Relaxed structures: Pna21 CdP2(010) on P21/c HfO2(10-1)

2 cells of CdP2(010) on 3 of HfO2(10-1), with [001] along [010]; the film is strained by +1.3% and +0.0% in the plane and −0.6% along its normal. The learned potential PET-MAD placed the film on the substrate, for up to three pairs of terminations. DFT then relaxed up to 6 Å on each side of the interface, with the rest of the substrate held and the rest of the film rigid, and the same atoms of each slab alone.

The interface (28 Cd, 60 Hf, 120 O and 56 P atoms), relaxed in r2SCAN+rVV10:
264
Lattice="5.1704 0 0 0 20.1034 0 0 0 53.76" pbc="T T F"
O 4.761 5.865 6.671
O 4.761 12.566 6.671
O 4.761 19.267 6.671
Hf 4.998 0.942 7.608
O 3.947 2.889 7.578
Hf 4.998 7.643 7.608
O 3.947 9.59 7.578
Hf 4.998 14.344 7.608
O 3.947 16.291 7.578
O 1.231 2.549 7.792
O 1.231 9.25 7.792
O 1.231 15.951 7.792
Hf 0.091 4.399 7.986
Hf 0.091 11.1 7.986
Hf 0.091 17.801 7.986
O 0.968 6.368 8.63
O 0.968 13.069 8.63
O 0.968 19.77 8.63
O 3.497 0.722 8.838
O 3.497 7.423 8.838
O 3.497 14.124 8.838
Hf 2.743 2.687 9.277
Hf 2.743 9.388 9.277
Hf 2.743 16.089 9.277
O 3.851 4.677 9.481
O 3.851 11.378 9.481
O 3.851 18.079 9.481
O 1.332 4.205 9.819
O 1.332 10.906 9.819
O 1.332 17.608 9.819
Hf 2.378 6.146 10.031
Hf 2.378 12.847 10.031
Hf 2.378 19.548 10.031
O 1.713 1.393 10.558
O 1.713 8.094 10.558
O 1.713 14.795 10.558
O 4.292 2.514 10.752
O 4.292 9.215 10.752
O 4.292 15.916 10.752
Hf 4.954 4.398 11.395
Hf 4.954 11.099 11.395
Hf 4.954 17.8 11.395
O 3.93 6.389 11.547
O 3.93 13.091 11.547
O 3.93 19.792 11.547
O 1.254 5.922 11.816
O 1.254 12.623 11.816
O 1.254 19.324 11.816
Hf 0.209 1.22 11.923
Hf 0.209 7.921 11.923
Hf 0.209 14.622 11.923
O 0.848 3.136 12.587
O 0.848 9.838 12.587
O 0.848 16.539 12.587
O 3.433 4.235 12.75
O 3.433 10.936 12.75
O 3.433 17.637 12.75
Hf 2.799 6.173 13.384
Hf 2.799 12.874 13.384
Hf 2.799 19.575 13.384
O 3.837 1.446 13.524
O 3.837 8.147 13.524
O 3.837 14.848 13.524
O 1.334 0.967 13.787
O 1.334 7.668 13.787
O 1.334 14.369 13.787
Hf 2.371 2.941 13.927
Hf 2.371 9.642 13.927
Hf 2.371 16.343 13.927
O 1.737 4.879 14.562
O 1.737 11.58 14.562
O 1.737 18.281 14.562
O 4.323 5.977 14.724
O 4.323 12.678 14.724
O 4.323 19.38 14.724
Hf 4.956 1.214 15.359
Hf 4.956 7.915 15.359
Hf 4.956 14.616 15.359
O 3.919 3.188 15.499
O 3.919 9.889 15.499
O 3.919 16.59 15.499
O 1.252 2.709 15.761
O 1.252 9.41 15.761
O 1.252 16.111 15.761
Hf 0.214 4.683 15.902
Hf 0.214 11.384 15.902
Hf 0.214 18.086 15.902
O 0.848 6.621 16.536
O 0.848 13.322 16.536
O 0.848 20.023 16.536
O 3.433 1.018 16.699
O 3.433 7.72 16.699
O 3.433 14.421 16.699
Hf 2.799 2.956 17.333
Hf 2.799 9.657 17.333
Hf 2.799 16.358 17.333
O 3.837 4.93 17.473
O 3.837 11.631 17.473
O 3.837 18.332 17.473
O 1.334 4.452 17.736
O 1.334 11.153 17.736
O 1.334 17.854 17.736
Hf 2.371 6.426 17.876
Hf 2.371 13.127 17.876
Hf 2.371 19.828 17.876
O 1.737 1.662 18.511
O 1.737 8.363 18.511
O 1.737 15.064 18.511
O 4.323 2.761 18.673
O 4.323 9.462 18.673
O 4.323 16.163 18.673
Hf 4.956 4.698 19.308
Hf 4.956 11.399 19.308
Hf 4.956 18.101 19.308
O 3.919 6.673 19.448
O 3.919 13.374 19.448
O 3.919 20.075 19.448
O 1.252 6.194 19.71
O 1.252 12.895 19.71
O 1.252 19.596 19.71
Hf 0.214 1.467 19.851
Hf 0.214 8.168 19.851
Hf 0.214 14.869 19.851
O 0.848 3.404 20.485
O 0.848 10.105 20.485
O 0.848 16.807 20.485
O 3.433 4.503 20.648
O 3.433 11.204 20.648
O 3.433 17.905 20.648
Hf 2.723 6.413 21.317
Hf 2.805 13.132 21.306
Hf 2.798 19.821 21.307
O 3.849 1.689 21.427
O 3.84 15.115 21.397
O 3.852 8.357 21.473
O 1.346 1.238 21.691
O 1.325 7.954 21.655
O 1.351 14.656 21.688
Hf 2.359 3.2 21.825
Hf 2.37 9.957 21.844
Hf 2.38 16.631 21.825
O 1.547 5.071 22.314
O 1.73 11.852 22.477
O 1.708 18.524 22.455
O 4.348 12.948 22.628
O 4.273 19.653 22.718
O 3.81 6.374 23.177
Hf 4.968 14.889 23.198
Hf 4.985 1.465 23.252
Hf 4.986 8.268 23.27
O 3.913 3.423 23.373
O 3.888 10.143 23.448
O 3.938 16.827 23.365
O 1.286 2.951 23.731
O 1.287 9.694 23.713
O 1.266 16.378 23.737
Hf 0.182 4.928 23.937
Hf 0.185 11.674 23.944
Hf 0.197 18.354 23.916
O 1.056 6.842 24.017
O 0.966 0.181 24.396
O 0.904 13.65 24.427
O 3.475 14.67 24.528
O 3.692 1.301 24.787
Hf 2.673 6.629 25.138
O 4.09 8.196 25.083
Hf 2.727 3.231 25.246
Hf 2.703 16.616 25.21
Hf 2.747 10.001 25.357
O 3.842 11.919 25.377
O 3.86 18.387 25.406
O 1.504 4.864 25.468
O 3.975 4.97 25.519
O 1.382 11.472 25.64
Hf 2.416 13.412 25.676
O 1.358 18.126 25.696
Hf 2.442 0.076 25.77
O 1.855 8.254 26.061
O 1.96 1.892 26.453
O 2.258 15.228 26.597
Cd 0.096 8.434 27.37
Cd 5.139 18.149 27.561
P 3.306 9.817 28.099
P 3.2 19.578 28.288
P 1.849 8.502 29.203
P 4.342 0.905 29.44
P 4.466 11.083 29.43
P 1.7 18.404 29.368
Cd 2.39 6.299 30.333
Cd 2.39 16.165 30.292
P 0.671 4.449 30.648
P 0.732 9.761 30.556
P 0.604 19.77 30.636
P 0.656 14.381 30.671
Cd 2.7 11.278 31.347
Cd 2.586 1.219 31.367
P 4.451 5.825 31.727
P 4.457 15.816 31.698
P 1.76 3.458 32.265
P 1.776 13.455 32.3
Cd 5.137 8.182 32.518
Cd 5.094 18.159 32.574
P 3.342 4.696 33.222
P 3.336 14.739 33.226
P 3.323 9.753 33.426
P 3.312 19.8 33.426
Cd 5.142 3.086 34.12
Cd 5.142 13.138 34.12
P 1.78 8.466 34.353
P 1.78 18.517 34.353
P 4.364 0.811 34.979
P 4.364 10.863 34.979
Cd 2.561 6.19 35.207
Cd 2.561 16.242 35.207
P 0.75 9.59 35.889
P 0.75 19.642 35.889
P 0.754 4.566 36.12
P 0.754 14.618 36.12
Cd 2.558 1.165 36.806
Cd 2.558 11.217 36.806
P 4.368 5.839 37.034
P 4.368 15.89 37.034
P 1.782 3.443 37.658
P 1.782 13.494 37.658
Cd 5.14 8.117 37.89
Cd 5.14 18.169 37.89
P 3.341 4.715 38.573
P 3.341 14.767 38.573
P 3.335 9.74 38.811
P 3.335 19.791 38.811
Cd 5.142 3.086 39.491
Cd 5.142 13.138 39.491
P 1.78 8.466 39.724
P 1.78 18.517 39.724
P 4.364 0.811 40.35
P 4.364 10.863 40.35
Cd 2.561 6.19 40.579
Cd 2.561 16.242 40.579
P 0.75 9.59 41.261
P 0.75 19.642 41.261
P 0.734 4.611 41.451
P 0.734 14.662 41.451
Cd 2.54 1.139 42.164
Cd 2.54 11.191 42.164
P 4.331 5.829 42.439
P 4.331 15.881 42.439
P 1.819 3.463 42.94
P 1.819 13.515 42.94
Cd 0.02 8.079 43.309
Cd 0.02 18.131 43.309
P 3.235 4.807 44.025
P 3.235 14.859 44.025
P 3.263 9.653 44.121
P 3.263 19.704 44.121
Cd 4.959 2.966 44.388
Cd 4.959 13.018 44.388
P 1.819 8.306 45.167
P 1.819 18.358 45.167
P 4.427 0.778 45.562
P 4.427 10.83 45.562
P 0.546 9.322 46.617
P 0.546 19.373 46.617
Cd 2.431 0.801 47.051
Cd 2.431 10.853 47.051

The strained slab of Pna21 CdP2(010) alone (28 Cd and 56 P atoms), relaxed in r2SCAN+rVV10:
84
Lattice="5.1704 0 0 0 20.1034 0 0 0 33.6" pbc="T T F"
Cd 5.01 8.456 7.158
Cd 5.01 18.508 7.158
P 3.103 9.965 7.5
P 3.103 20.017 7.5
P 1.855 8.459 8.59
P 1.855 18.511 8.59
P 4.396 0.941 8.945
P 4.396 10.992 8.945
Cd 2.355 6.242 9.768
Cd 2.355 16.294 9.768
P 0.671 9.62 10.02
P 0.671 19.672 10.02
P 0.629 4.412 10.103
P 0.629 14.463 10.103
Cd 2.6 1.164 10.823
Cd 2.6 11.216 10.822
P 4.403 5.772 11.195
P 4.403 15.824 11.195
P 1.724 3.4 11.705
P 1.724 13.451 11.705
Cd 5.106 8.099 12.01
Cd 5.106 18.15 12.01
P 3.301 4.628 12.68
P 3.3 14.68 12.68
P 3.305 9.708 12.877
P 3.305 19.76 12.877
Cd 5.13 3.041 13.57
Cd 5.13 13.093 13.57
P 1.768 8.421 13.804
P 1.768 18.473 13.804
P 4.353 0.766 14.43
P 4.353 10.818 14.43
Cd 2.55 6.145 14.658
Cd 2.55 16.197 14.658
P 0.738 9.545 15.34
P 0.738 19.597 15.34
P 0.742 4.521 15.57
P 0.742 14.573 15.57
Cd 2.547 1.12 16.257
Cd 2.547 11.172 16.257
P 4.357 5.794 16.485
P 4.357 15.845 16.485
P 1.771 3.398 17.109
P 1.771 13.45 17.109
Cd 5.129 8.072 17.341
Cd 5.129 18.124 17.341
P 3.329 4.67 18.024
P 3.329 14.722 18.024
P 3.323 9.695 18.262
P 3.323 19.746 18.262
Cd 5.13 3.041 18.942
Cd 5.13 13.093 18.942
P 1.768 8.421 19.175
P 1.768 18.473 19.175
P 4.353 0.766 19.801
P 4.353 10.818 19.801
Cd 2.55 6.145 20.029
Cd 2.55 16.197 20.029
P 0.738 9.545 20.711
P 0.738 19.597 20.711
P 0.723 4.566 20.902
P 0.723 14.618 20.902
Cd 2.529 1.094 21.615
Cd 2.529 11.146 21.615
P 4.319 5.784 21.89
P 4.319 15.836 21.89
P 1.808 3.418 22.39
P 1.808 13.47 22.39
Cd 0.008 8.034 22.76
Cd 0.008 18.086 22.76
P 3.223 4.762 23.476
P 3.223 14.814 23.476
P 3.251 9.608 23.572
P 3.251 19.66 23.572
Cd 4.947 2.921 23.839
Cd 4.947 12.973 23.839
P 1.808 8.261 24.618
P 1.808 18.313 24.618
P 4.416 0.734 25.013
P 4.416 10.785 25.013
P 0.535 9.277 26.068
P 0.535 19.328 26.068
Cd 2.42 0.756 26.502
Cd 2.42 10.808 26.502
